Relaxed point defects in Sr2TiO4 (I4/mmm)

Each is one defect in a periodic cell, named by the atoms that it adds and removes. Nearby atoms may have rearranged, and its site needn't be the most stable one. Unless it was free, the lattice is the bulk crystal's, which may come from another functional.

One O vacancy (O35Sr18Ti9, net moment 1.5 μB), relaxed in r2SCAN:
62
Lattice="-5.8332 -5.8332 -6.292 -5.8332 5.8332 -6.292 5.8332 5.8332 -6.292" pbc="T T T"
O -3.893 3.893 -14.573
Sr -5.833 1.953 -14.393
Sr -1.985 1.985 -14.397
Sr -1.953 5.833 -14.393
Ti -7.773 0 -12.565
Ti -3.894 0 -12.565
O -7.779 1.943 -12.575
O -3.888 1.943 -12.575
O -5.833 3.894 -12.57
Ti -3.892 3.892 -12.572
O -1.943 3.888 -12.575
Ti 0 3.894 -12.565
O -3.894 5.833 -12.57
O -1.943 7.779 -12.575
Ti 0 7.773 -12.565
O -9.763 0 -12.489
O -1.903 0 -12.489
O 0 1.903 -12.489
O 0 9.763 -12.489
Sr -2.004 2.004 -10.766
Sr -5.833 1.945 -10.746
Sr -1.945 5.833 -10.746
O -7.749 0 -10.577
O -3.917 0 -10.577
O -3.883 3.883 -10.575
O 0 3.917 -10.577
O 0 7.749 -10.577
O -5.833 -2.004 -8.26
O -1.94 -1.94 -8.281
O -1.94 1.94 -8.281
O 1.94 1.94 -8.281
O -5.833 2.004 -8.26
O -2.004 5.833 -8.26
O 2.004 5.833 -8.26
Sr -3.848 -3.848 -8.105
Sr -3.881 0 -8.101
Sr -3.848 3.848 -8.105
Sr 3.848 3.848 -8.105
Sr 0 3.881 -8.101
Sr 0 0 -8.012
O -3.89 -1.946 -6.283
Ti -1.941 -1.941 -6.28
O -5.833 0 -6.31
O -1.94 0 -6.278
O -3.89 1.946 -6.283
Ti -1.941 1.941 -6.28
O 0 1.94 -6.278
Ti 1.941 1.941 -6.28
O -1.946 3.89 -6.283
O 1.946 3.89 -6.283
O 0 5.833 -6.31
Sr -3.829 -3.829 -4.474
Sr -3.888 0 -4.454
Sr 0 0 -4.481
Sr -3.829 3.829 -4.474
Sr 3.829 3.829 -4.474
Sr 0 3.888 -4.454
O -1.95 -1.95 -4.283
O -1.95 1.95 -4.283
O 1.95 1.95 -4.283
O 0 0 -2.019
Ti 0 0 -0.183
